Relaxed structures from a DFT study of an O vacancy holding one H in amorphous Ga-Zn oxide (Ga:Zn = 1:1)

They can include metastable forms and reference structures, such as a clean host or a free molecule. Learned potentials proposed many of the starting structures, and made any amorphous part.

A periodic cell (Ga36HO89Zn36, charge -1), relaxed in HSE06:
162
Lattice="12.5286 0 0 0 12.5286 0 0 0 12.5286" pbc="T T T"
O 8.908 10.398 0.015
Zn 9.047 4.619 0.15
O 2.332 2.529 0.308
O 1.567 8.698 0.333
O 4.354 0.525 0.489
O 7.352 1.152 0.511
Ga 2.841 7.321 0.458
O 9.852 2.825 0.609
Ga 11.716 3.013 0.552
O 3.294 5.364 0.693
O 4.33 8.476 0.768
O 12.459 4.734 1.043
O 12.116 10.457 1.041
O 11.494 7.567 1.146
O 5.534 3.883 1.195
O 8.25 8.071 1.166
Ga 6.915 6.823 1.478
Ga 0.321 8.79 1.646
Ga 8.013 9.859 1.553
Zn 8.998 1.411 1.766
O 8.396 5.499 1.787
O 12.27 1.904 1.895
Zn 6.213 2.26 1.871
Zn 11.948 12.237 1.899
Zn 9.773 7.208 1.998
O 6.214 10.267 2.069
O 9.997 12.397 2.137
O 1.861 6.935 2.192
Ga 4.454 9.635 2.168
Zn 1.661 2.187 2.349
Ga 4.142 4.563 2.284
Ga 1.14 5.269 2.42
O 3.291 10.973 2.449
Zn 4.161 0.154 2.455
O 2.397 3.988 2.797
O 5.988 0.647 2.998
O 7.921 2.568 3.017
Ga 8.484 4.345 3.307
O 8.619 10.162 3.259
O 2.987 1.301 3.436
Ga 5.687 7.419 3.441
O 0.74 9.087 3.436
Zn 11.192 2.644 3.521
O 0.497 12.183 3.492
O 5.116 3.374 3.644
O 10.263 4.272 3.611
O 4.665 5.833 3.59
O 4.176 8.603 3.732
Zn 1.838 10.861 3.748
Zn 6.577 11.25 3.71
O 10.301 7.512 3.823
Ga 9.631 11.746 3.835
Zn 2.251 7.799 3.927
O 0.397 5.324 4.122
Ga 6.984 1.485 4.392
O 0.362 2.439 4.532
Zn 8.731 8.549 4.485
Zn 11.611 8.929 4.491
O 10.572 0.967 4.552
Ga 3.863 2.371 4.602
O 7.513 5.178 4.63
Zn 11.073 5.84 4.613
O 7.993 12.381 4.639
O 6.819 8.182 4.658
Ga 12.416 0.675 4.841
Ga 5.69 4.766 4.786
O 10.681 10.597 4.854
Ga 1.172 3.971 5.137
O 5.607 11.142 5.413
O 5.293 1.582 5.524
Zn 4.279 9.732 5.464
O 2.521 10.579 5.549
O 2.917 3.604 5.553
H 4.892 6.42 5.694
O 7.776 2.379 5.865
O 2.276 7.557 5.879
Zn 9.511 1.587 6.153
O 11.952 7.931 6.178
Zn 8.493 5.848 6.318
O 10.42 5.424 6.431
O 8.965 7.869 6.408
Zn 4.643 12.467 6.428
O 5.559 4.133 6.497
Zn 7.447 11.708 6.489
O 0.029 12.472 6.529
Zn 6.782 8.181 6.563
Zn 10.809 11.225 6.632
Ga 3.833 7.008 6.692
O 2.857 0.488 6.853
O 0.791 4.334 6.913
Ga 1.671 11.477 6.932
Ga 6.284 2.424 6.986
O 10.871 2.531 7.149
Ga 1.018 8.271 7.064
O 4.708 8.601 7.071
O 9.311 12.389 7.169
Ga 11.505 4.234 7.309
Ga 10.532 7.961 7.343
Zn 2.824 4.106 7.443
O 6.933 6.397 7.445
O 7.168 9.944 7.476
O 0.595 10.033 7.509
O 6.38 0.566 7.622
Zn 11.949 1.214 7.955
O 3.788 5.723 8.04
O 10.357 9.826 7.991
Ga 5.651 5.154 8.11
O 3.716 2.64 8.409
Ga 2.477 1.258 8.528
Zn 5.438 9.431 8.633
Ga 8.618 9.88 8.594
O 6.307 3.295 8.725
O 1.381 7.627 8.715
O 4.862 11.273 8.925
O 1.813 11.921 8.853
O 0.859 2.013 9.035
O 10.932 7.315 9.014
Zn 9.446 0.332 9.077
Zn 12.097 10.667 9.057
O 11.684 4.486 9.163
O 8.882 5.294 9.153
Zn 7.7 6.837 9.301
Ga 6.42 12.261 9.271
O 11.39 12.476 9.407
Zn 8.117 3.604 9.548
O 8.062 11.424 9.608
Ga 4.907 2.421 9.82
Ga 10.499 5.739 9.838
O 6.02 5.816 9.837
O 8.311 8.583 9.845
Ga 3.305 11.57 9.85
O 8.989 1.938 9.918
Zn 2.097 6.313 9.908
Ga 0.441 3.538 10.045
Zn 12.487 8.086 10.024
O 3.383 0.931 10.322
O 1.992 4.385 10.441
O 5.608 8.703 10.398
O 6.05 1.064 10.505
Zn 0.024 0.728 10.746
O 12.087 9.838 10.814
Ga 5.174 7.017 10.925
O 0.425 6.574 11.117
Zn 7.627 9.901 11.142
O 4.611 3.643 11.162
O 3.384 7 11.182
O 3.023 10.53 11.238
O 12.172 2.573 11.384
O 7.65 3.846 11.564
Zn 8.438 1.984 11.685
O 10.377 5.619 11.692
O 6.127 11.009 11.728
Zn 4.64 9.726 11.79
Ga 2.954 4.036 11.983
Ga 6.019 4.476 12.044
Zn 1.203 10.441 11.988
Ga 2.763 0.896 12.127
O 1.177 12.482 12.061
Ga 5.981 0.202 12.224
Zn 10.743 10.091 12.249
O 6.176 6.301 12.367
Ga 11.932 6.21 12.512

A periodic cell (Ga36HO89Zn36, charge +1), relaxed in r2SCAN:
162
Lattice="12.5286 0 0 0 12.5286 0 0 0 12.5286" pbc="T T T"
Zn 9.122 4.464 0.094
O 8.771 10.181 0.119
Zn 10.623 10.266 0.143
O 2.38 2.618 0.248
O 1.495 8.688 0.225
Ga 2.855 7.376 0.376
O 7.372 1.087 0.491
O 3.378 5.471 0.523
O 4.31 0.455 0.567
Ga 11.832 2.989 0.551
O 10.003 2.849 0.716
O 4.282 8.533 0.811
O 0.049 4.74 0.95
O 5.608 3.833 1.012
O 11.446 7.541 1.115
O 12.186 10.457 1.213
Ga 6.887 6.507 1.421
Zn 9.09 1.384 1.641
O 7.995 7.927 1.618
Ga 0.344 8.698 1.642
O 8.406 5.365 1.743
Ga 7.865 9.765 1.668
Zn 6.278 2.269 1.803
O 12.466 1.913 1.907
Zn 9.738 7.136 2
Zn 12.118 12.312 1.979
Ga 4.365 4.761 2.082
O 1.809 6.97 2.071
O 10.118 12.379 2.067
Zn 1.857 2.328 2.243
O 6.137 10.279 2.168
Ga 4.446 9.526 2.327
Ga 1.214 5.259 2.356
O 5.384 6.379 2.451
Zn 4.135 0.124 2.566
O 2.633 4.159 2.704
O 3.347 10.909 2.799
O 5.985 0.71 2.97
O 7.984 2.516 2.97
O 8.744 10.121 3.229
Ga 8.601 4.257 3.308
O 3.131 1.517 3.395
Zn 11.287 2.589 3.473
O 0.759 8.975 3.468
O 5.217 3.849 3.627
O 10.391 4.233 3.567
O 0.631 12.162 3.615
O 10.34 7.473 3.812
Zn 6.467 11.263 3.779
Ga 9.668 11.723 3.771
Zn 2.206 7.667 3.863
O 4.065 8.507 3.895
Zn 1.75 10.675 3.864
O 0.471 5.306 4.064
Ga 5.428 7.201 4.208
Ga 7.054 1.474 4.346
Zn 8.733 8.513 4.419
Zn 11.553 8.937 4.428
O 10.614 0.939 4.52
Ga 4.015 2.689 4.467
Zn 11.126 5.8 4.545
O 0.393 2.419 4.605
O 6.795 8.386 4.605
O 7.965 12.303 4.608
O 7.813 5.157 4.697
O 10.769 10.643 4.83
Ga 12.458 0.658 4.921
Ga 5.94 5.037 4.941
Ga 1.172 3.962 5.156
H 2.879 5.783 5.339
O 5.312 1.705 5.431
O 5.399 11.154 5.412
O 2.98 3.821 5.49
O 2.709 6.731 5.518
Zn 4.159 9.719 5.557
O 7.831 2.331 5.835
O 2.141 9.988 5.965
Zn 9.575 1.605 6.105
O 12.078 8.115 6.172
Zn 4.578 0.095 6.315
O 10.598 5.576 6.444
Zn 8.645 5.862 6.377
O 9.027 7.91 6.375
O 5.689 4.137 6.506
Zn 6.879 8.186 6.528
Zn 7.445 11.733 6.483
Zn 10.746 11.238 6.616
O 12.486 12.434 6.62
O 2.748 0.353 6.767
O 0.865 4.345 6.936
Ga 6.34 2.42 6.959
O 4.674 8.476 7.048
Ga 1.038 8.703 7.041
O 10.888 2.589 7.109
O 9.279 12.413 7.142
Ga 3.467 7.105 7.221
Ga 1.538 11.461 7.164
Ga 11.573 4.273 7.297
Ga 10.608 7.976 7.298
O 6.986 6.423 7.407
O 7.116 9.954 7.45
Zn 2.857 4.045 7.452
O 6.327 0.553 7.579
Zn 11.913 1.282 7.999
O 10.306 9.853 7.992
O 0.49 10.12 8.013
Ga 5.756 5.114 8.105
O 3.916 5.571 8.068
O 1.961 7.581 8.171
O 3.806 2.523 8.276
Ga 2.484 1.254 8.468
Zn 5.41 9.43 8.585
Ga 8.564 9.877 8.586
O 6.37 3.249 8.735
O 0.905 2.091 8.944
Zn 9.393 0.359 9.025
O 8.951 5.346 9.019
O 11.037 7.366 8.99
O 4.846 11.258 8.959
O 1.842 12.054 8.974
O 11.713 4.503 9.149
Zn 11.71 10.741 9.248
Ga 6.404 12.247 9.245
Zn 7.733 6.861 9.268
O 11.332 0.08 9.465
Zn 8.23 3.649 9.451
O 8.044 11.421 9.606
Ga 4.928 2.363 9.781
O 6.094 5.806 9.827
Ga 10.546 5.763 9.798
O 8.357 8.569 9.848
O 9.015 1.97 9.855
Zn 1.943 6.51 9.899
Ga 3.338 11.625 9.936
Ga 0.485 3.555 10.012
O 3.454 0.998 10.37
O 1.957 4.546 10.395
Zn 11.977 8.305 10.408
O 5.637 8.733 10.371
O 6.114 1.036 10.547
Zn 0.02 0.724 10.799
Ga 5.169 7.033 10.846
O 4.604 3.687 11.012
O 0.302 6.732 10.991
O 11.839 10.043 11.05
O 3.362 7.168 11.051
Zn 7.563 9.824 11.147
O 2.99 10.569 11.301
Zn 8.081 1.827 11.434
O 12.248 2.584 11.362
O 7.709 3.808 11.461
O 10.375 5.62 11.651
Ga 6.067 4.48 11.834
Zn 4.603 9.716 11.813
O 6.108 10.951 11.782
Ga 2.983 4.11 11.875
O 1.172 0.004 12.144
Zn 1.164 10.512 12.067
Ga 2.781 0.939 12.153
Ga 5.936 0.121 12.305
O 6.202 6.297 12.263
Ga 11.935 6.189 12.478

A periodic cell (Ga36HO89Zn36, charge +1), relaxed in HSE06:
162
Lattice="12.5286 0 0 0 12.5286 0 0 0 12.5286" pbc="T T T"
Zn 9.126 4.464 0.088
O 8.773 10.174 0.131
Zn 10.628 10.256 0.119
O 2.39 2.615 0.232
O 1.501 8.691 0.24
Ga 2.859 7.379 0.383
O 7.358 1.082 0.487
O 3.38 5.472 0.52
O 4.306 0.451 0.557
Ga 11.827 2.997 0.558
O 10.002 2.846 0.71
O 4.278 8.54 0.816
O 5.594 3.823 1.011
O 0.045 4.746 0.956
O 11.45 7.544 1.109
O 12.18 10.459 1.209
Ga 6.893 6.505 1.414
Zn 9.078 1.385 1.631
O 7.998 7.924 1.609
Ga 0.337 8.707 1.636
O 8.402 5.362 1.738
Ga 7.866 9.759 1.676
Zn 6.281 2.265 1.806
O 12.467 1.925 1.909
Zn 9.742 7.143 2.002
Zn 12.098 12.307 1.999
Ga 4.367 4.766 2.078
O 1.815 6.962 2.07
O 10.108 12.39 2.089
Zn 1.867 2.339 2.22
O 6.142 10.271 2.176
Ga 4.452 9.528 2.328
Ga 1.216 5.259 2.357
O 5.396 6.373 2.447
Zn 4.128 0.13 2.556
O 2.636 4.163 2.688
O 3.357 10.907 2.804
O 5.979 0.71 2.981
O 7.977 2.516 2.973
O 8.739 10.12 3.231
Ga 8.598 4.255 3.3
O 3.129 1.524 3.385
Zn 11.296 2.587 3.486
O 10.384 4.226 3.549
O 0.758 8.975 3.458
O 5.213 3.853 3.623
O 0.616 12.157 3.627
O 10.344 7.471 3.812
Zn 1.749 10.678 3.848
Zn 6.459 11.273 3.782
Ga 9.658 11.719 3.779
Zn 2.216 7.672 3.85
O 4.074 8.507 3.889
O 0.471 5.285 4.059
Ga 5.434 7.2 4.201
Ga 7.053 1.474 4.348
Zn 8.739 8.517 4.425
Zn 11.562 8.931 4.439
O 10.615 0.935 4.534
Ga 4.015 2.692 4.454
Zn 11.123 5.784 4.537
O 0.387 2.411 4.625
O 6.803 8.369 4.609
O 7.961 12.305 4.611
O 7.813 5.143 4.691
O 10.75 10.632 4.835
Ga 12.452 0.655 4.928
Ga 5.942 5.03 4.939
Ga 1.173 3.953 5.157
H 2.885 5.79 5.329
O 5.309 1.715 5.428
O 5.386 11.159 5.41
O 2.978 3.821 5.473
O 2.71 6.731 5.51
Zn 4.163 9.71 5.56
O 7.826 2.319 5.84
O 2.14 9.989 5.976
Zn 9.576 1.604 6.117
O 12.078 8.132 6.194
Zn 4.576 0.107 6.308
O 10.6 5.539 6.428
Zn 8.656 5.862 6.366
O 9.041 7.908 6.383
O 5.695 4.138 6.505
Zn 6.887 8.183 6.529
Zn 7.442 11.745 6.49
Zn 10.739 11.244 6.613
O 12.489 12.428 6.622
O 2.746 0.352 6.779
O 0.868 4.321 6.934
Ga 6.336 2.422 6.955
O 10.889 2.581 7.13
O 4.674 8.471 7.05
Ga 1.044 8.712 7.05
O 9.275 12.412 7.15
Ga 3.468 7.105 7.21
Ga 1.54 11.461 7.166
Ga 11.579 4.261 7.297
Ga 10.608 8.011 7.314
Zn 2.878 4.043 7.431
O 6.997 6.419 7.406
O 7.12 9.954 7.449
O 6.316 0.559 7.581
Zn 11.929 1.277 8.002
O 3.925 5.575 8.047
O 10.301 9.865 8.005
O 0.498 10.122 8.024
Ga 5.761 5.123 8.098
O 1.968 7.581 8.163
O 3.796 2.522 8.284
Ga 2.484 1.25 8.477
Zn 5.412 9.431 8.586
Ga 8.558 9.886 8.589
O 6.363 3.252 8.727
Zn 9.396 0.356 9.037
O 0.909 2.081 8.973
O 8.955 5.341 9.036
O 11.024 7.366 8.992
O 4.848 11.256 8.968
O 1.851 12.049 8.97
O 11.727 4.513 9.144
Ga 6.395 12.252 9.243
Zn 7.738 6.855 9.271
Zn 11.723 10.755 9.255
O 11.33 0.086 9.473
Zn 8.219 3.649 9.454
O 8.031 11.426 9.602
Ga 4.928 2.372 9.775
O 6.088 5.814 9.818
Ga 10.551 5.758 9.795
O 8.345 8.579 9.842
O 8.992 1.966 9.853
Zn 1.95 6.515 9.91
Ga 3.339 11.623 9.933
Ga 0.488 3.563 10.015
O 3.458 0.991 10.362
O 1.958 4.549 10.402
Zn 11.973 8.294 10.402
O 5.629 8.723 10.37
O 6.103 1.036 10.543
Zn 0.023 0.755 10.798
Ga 5.17 7.028 10.847
O 4.607 3.686 11.012
O 0.307 6.736 11.001
O 11.841 10.031 11.044
O 3.368 7.167 11.062
Zn 7.57 9.835 11.153
O 2.993 10.567 11.292
Zn 8.054 1.836 11.428
O 12.248 2.608 11.37
O 7.699 3.811 11.467
O 10.386 5.62 11.648
Ga 6.06 4.474 11.847
Zn 4.602 9.71 11.804
O 6.105 10.953 11.783
Ga 2.988 4.113 11.874
O 1.182 0.008 12.122
Ga 2.784 0.938 12.139
Zn 1.17 10.513 12.065
Ga 5.928 0.118 12.297
O 6.202 6.288 12.261
Ga 11.939 6.189 12.479

A periodic cell (Ga36HO89Zn36, charge +1), relaxed in r2SCAN:
162
Lattice="12.5286 0 0 0 12.5286 0 0 0 12.5286" pbc="T T T"
Zn 9.097 4.468 0.074
O 8.797 10.152 0.094
O 2.357 2.59 0.243
O 1.498 8.645 0.242
O 4.32 0.49 0.52
O 7.385 1.088 0.467
Ga 11.809 3.012 0.533
Ga 2.87 7.356 0.451
O 3.348 5.423 0.571
O 9.974 2.852 0.683
O 4.344 8.476 0.809
O 5.545 3.751 1.049
O 0.025 4.766 0.954
O 11.419 7.564 1.099
O 12.172 10.474 1.091
Ga 6.855 6.502 1.422
Zn 9.09 1.387 1.637
O 7.97 7.92 1.6
Ga 0.312 8.745 1.625
Ga 7.885 9.766 1.646
O 8.375 5.36 1.716
Zn 6.268 2.205 1.811
O 12.418 1.916 1.871
Zn 12.074 12.309 1.9
Zn 9.719 7.12 1.975
O 10.086 12.367 2.048
Ga 4.298 4.689 2.115
O 6.158 10.268 2.15
O 1.895 6.973 2.161
Zn 1.798 2.275 2.278
Ga 4.474 9.496 2.317
Ga 1.214 5.284 2.359
Zn 4.155 0.08 2.495
O 5.388 6.286 2.488
O 3.338 10.881 2.604
O 2.563 4.102 2.73
O 5.998 0.66 2.967
O 7.971 2.511 2.962
O 8.708 10.131 3.235
Ga 8.584 4.255 3.276
O 3.118 1.426 3.36
O 0.702 9.048 3.42
Zn 11.272 2.626 3.451
O 10.373 4.271 3.521
O 0.604 12.206 3.502
O 5.148 3.747 3.623
O 10.312 7.466 3.786
Zn 1.807 10.777 3.798
Zn 6.523 11.254 3.759
Ga 9.68 11.733 3.764
O 4.092 8.494 3.886
Zn 2.14 7.742 3.961
O 0.482 5.36 4.069
Ga 5.383 7.159 4.219
Ga 7.065 1.464 4.346
Zn 8.724 8.483 4.35
Zn 11.549 8.943 4.423
O 10.624 0.961 4.487
O 0.406 2.469 4.531
Ga 3.978 2.547 4.493
Zn 11.148 5.821 4.541
O 7.725 5.134 4.638
O 6.803 8.29 4.596
O 8.007 12.329 4.603
Ga 12.48 0.696 4.838
O 10.745 10.638 4.828
Ga 5.85 4.921 4.886
Ga 1.228 4.004 5.111
O 5.352 1.647 5.422
O 2.973 3.653 5.524
O 5.553 11.109 5.451
Zn 4.194 9.716 5.558
O 2.387 10.417 5.644
O 7.848 2.336 5.837
O 2.255 7.519 5.854
Zn 9.593 1.594 6.084
O 11.928 8.003 6.141
Zn 8.655 5.853 6.242
Zn 4.622 0.016 6.313
O 10.537 5.468 6.383
H 6.247 6.442 6.419
O 8.953 7.887 6.378
O 5.68 4.098 6.509
Zn 6.974 8.487 6.488
Zn 7.486 11.781 6.482
O 0.031 12.471 6.535
Zn 10.831 11.259 6.604
O 2.843 0.452 6.803
O 0.855 4.379 6.894
Ga 6.354 2.399 6.959
Ga 0.991 8.373 6.972
Ga 1.645 11.47 6.978
O 10.917 2.546 7.095
O 4.737 8.494 7.104
O 9.325 12.408 7.143
O 6.851 6.396 7.194
Ga 11.572 4.238 7.252
Ga 3.39 7.222 7.306
Ga 10.522 8.057 7.312
Zn 2.821 4.064 7.423
O 6.358 0.57 7.602
O 0.565 10.036 7.644
O 7.178 10.058 7.561
Zn 11.988 1.254 7.941
O 3.884 5.606 7.976
O 10.355 9.882 7.993
Ga 5.664 5.039 8.14
O 3.778 2.598 8.336
O 1.926 7.615 8.424
Ga 2.503 1.253 8.481
O 6.358 3.272 8.749
Zn 5.431 9.417 8.656
Ga 8.655 9.999 8.67
O 1.82 11.961 8.878
Zn 9.477 0.402 9.014
O 0.914 2.069 8.97
O 8.882 5.411 9.002
O 10.996 7.357 8.954
O 4.872 11.253 8.972
O 11.673 4.479 9.114
Zn 12.063 10.749 9.103
Ga 6.424 12.255 9.257
O 11.402 0.025 9.398
Zn 8.215 3.678 9.448
Zn 7.761 6.916 9.457
O 6.096 5.947 9.706
O 8.091 11.505 9.678
O 9.04 2.01 9.836
Ga 4.911 2.367 9.792
Ga 10.53 5.756 9.763
O 8.399 8.631 9.871
Ga 3.307 11.575 9.879
Ga 0.456 3.553 9.998
Zn 1.923 6.484 9.991
O 3.429 0.952 10.325
Zn 12 8.285 10.322
O 1.925 4.529 10.425
O 5.674 8.718 10.441
O 6.108 1.061 10.539
Zn 0.013 0.737 10.771
Ga 5.152 7.017 10.879
O 11.931 10.038 10.918
O 4.591 3.726 11
O 0.228 6.696 10.974
O 3.366 7.116 11.124
Zn 7.531 9.832 11.171
O 12.206 2.589 11.344
O 2.986 10.523 11.258
Zn 8.129 1.827 11.425
O 7.677 3.8 11.449
O 10.327 5.624 11.622
Zn 4.593 9.72 11.845
O 6.093 10.966 11.78
Ga 2.954 4.088 11.892
Ga 6.04 4.396 11.928
Zn 1.179 10.48 12.042
Ga 2.766 0.925 12.125
O 1.171 12.514 12.093
O 6.204 6.228 12.248
Ga 5.941 0.143 12.275
Ga 11.883 6.197 12.475
Zn 10.647 10.232 12.508

A periodic cell (Ga36HO89Zn36, charge +1), relaxed in HSE06:
162
Lattice="12.5286 0 0 0 12.5286 0 0 0 12.5286" pbc="T T T"
Zn 9.103 4.467 0.07
O 8.8 10.15 0.104
O 2.369 2.587 0.224
O 1.503 8.647 0.26
O 4.316 0.487 0.507
O 7.372 1.085 0.46
Ga 11.808 3.019 0.54
Ga 2.875 7.36 0.461
O 3.355 5.424 0.565
O 9.977 2.848 0.679
O 4.339 8.486 0.814
O 5.539 3.748 1.046
O 0.026 4.772 0.961
O 11.425 7.566 1.098
O 12.167 10.478 1.086
Ga 6.864 6.5 1.413
Zn 9.079 1.386 1.626
O 7.975 7.916 1.591
Ga 0.305 8.759 1.622
O 8.374 5.356 1.711
Ga 7.888 9.76 1.651
Zn 6.273 2.205 1.811
O 12.424 1.93 1.874
Zn 12.061 12.304 1.92
Zn 9.725 7.133 1.98
Ga 4.304 4.698 2.107
O 10.081 12.378 2.067
Zn 1.815 2.287 2.244
O 1.912 6.962 2.167
O 6.165 10.257 2.159
Ga 4.48 9.497 2.32
Ga 1.222 5.284 2.363
Zn 4.15 0.086 2.481
O 5.403 6.285 2.482
O 3.352 10.881 2.615
O 2.572 4.105 2.711
O 5.992 0.664 2.972
O 7.966 2.51 2.962
O 8.713 10.128 3.231
O 3.116 1.433 3.347
Ga 8.583 4.251 3.266
O 0.701 9.047 3.412
Zn 11.281 2.619 3.463
O 10.367 4.258 3.508
O 0.591 12.199 3.517
O 5.146 3.753 3.616
O 10.314 7.462 3.792
Zn 1.813 10.784 3.8
Zn 6.512 11.264 3.759
Ga 9.671 11.729 3.77
O 4.105 8.493 3.884
Zn 2.15 7.755 3.958
O 0.483 5.333 4.065
Ga 5.397 7.162 4.211
Ga 7.064 1.462 4.344
Zn 8.732 8.493 4.36
Zn 11.559 8.938 4.434
O 10.621 0.953 4.5
Ga 3.978 2.553 4.473
Zn 11.146 5.801 4.53
O 0.391 2.454 4.562
O 7.729 5.121 4.632
O 6.813 8.281 4.605
O 8.001 12.328 4.599
Ga 12.47 0.685 4.849
O 10.727 10.627 4.832
Ga 5.856 4.915 4.879
Ga 1.221 3.986 5.115
O 5.346 1.658 5.413
O 2.967 3.648 5.504
O 5.544 11.12 5.451
Zn 4.195 9.715 5.561
O 2.396 10.438 5.646
O 7.84 2.323 5.837
O 2.255 7.539 5.857
Zn 9.59 1.59 6.097
Zn 8.666 5.855 6.225
O 11.929 8.014 6.163
Zn 4.612 0.033 6.304
O 10.542 5.44 6.371
H 6.258 6.43 6.408
O 8.963 7.883 6.389
O 5.686 4.101 6.503
Zn 6.976 8.466 6.498
Zn 7.467 11.784 6.481
O 0.024 12.458 6.541
Zn 10.809 11.262 6.6
O 2.836 0.452 6.82
Ga 6.347 2.402 6.949
O 0.854 4.355 6.894
Ga 0.993 8.369 6.986
Ga 1.643 11.469 6.983
O 10.909 2.541 7.119
O 4.734 8.492 7.108
O 9.309 12.404 7.149
O 6.853 6.392 7.183
Ga 11.574 4.227 7.255
Ga 3.39 7.224 7.299
Ga 10.522 8.07 7.325
Zn 2.838 4.063 7.401
O 6.341 0.579 7.602
O 7.177 10.05 7.555
O 0.586 10.029 7.663
Zn 11.999 1.25 7.943
O 3.893 5.608 7.949
O 10.348 9.887 8.001
Ga 5.666 5.048 8.131
O 3.767 2.599 8.344
O 1.932 7.599 8.42
Ga 2.501 1.251 8.491
O 6.349 3.279 8.738
Zn 5.43 9.422 8.657
Ga 8.645 10.002 8.665
O 1.82 11.961 8.88
Zn 9.476 0.395 9.022
O 0.914 2.064 8.992
O 8.886 5.408 9.026
O 10.983 7.355 8.96
O 4.871 11.253 8.98
O 11.686 4.488 9.113
Zn 12.071 10.762 9.107
Ga 6.413 12.262 9.249
O 11.398 0.03 9.403
Zn 8.204 3.676 9.449
Zn 7.768 6.912 9.477
O 6.088 5.959 9.695
O 8.074 11.505 9.669
O 9.018 2.004 9.831
Ga 4.911 2.377 9.783
Ga 10.536 5.751 9.767
O 8.388 8.642 9.866
Ga 3.303 11.574 9.875
Ga 0.46 3.56 10.002
Zn 1.929 6.489 10.006
O 3.431 0.945 10.316
Zn 11.997 8.275 10.319
O 1.926 4.53 10.433
O 5.668 8.713 10.439
O 6.096 1.063 10.531
Zn 0.017 0.762 10.766
Ga 5.154 7.018 10.88
O 11.934 10.028 10.912
O 4.596 3.724 11.001
O 0.234 6.701 10.988
O 3.373 7.118 11.137
Zn 7.54 9.852 11.174
O 2.987 10.524 11.249
Zn 8.107 1.838 11.419
O 12.208 2.608 11.353
O 7.671 3.805 11.454
O 10.34 5.624 11.624
Zn 4.592 9.717 11.836
O 6.091 10.968 11.785
Ga 2.962 4.091 11.89
Ga 6.036 4.395 11.934
Zn 1.183 10.48 12.039
Ga 2.77 0.922 12.109
O 1.18 12.518 12.072
O 6.207 6.224 12.243
Ga 5.934 0.143 12.263
Ga 11.89 6.198 12.481
Zn 10.652 10.231 12.487
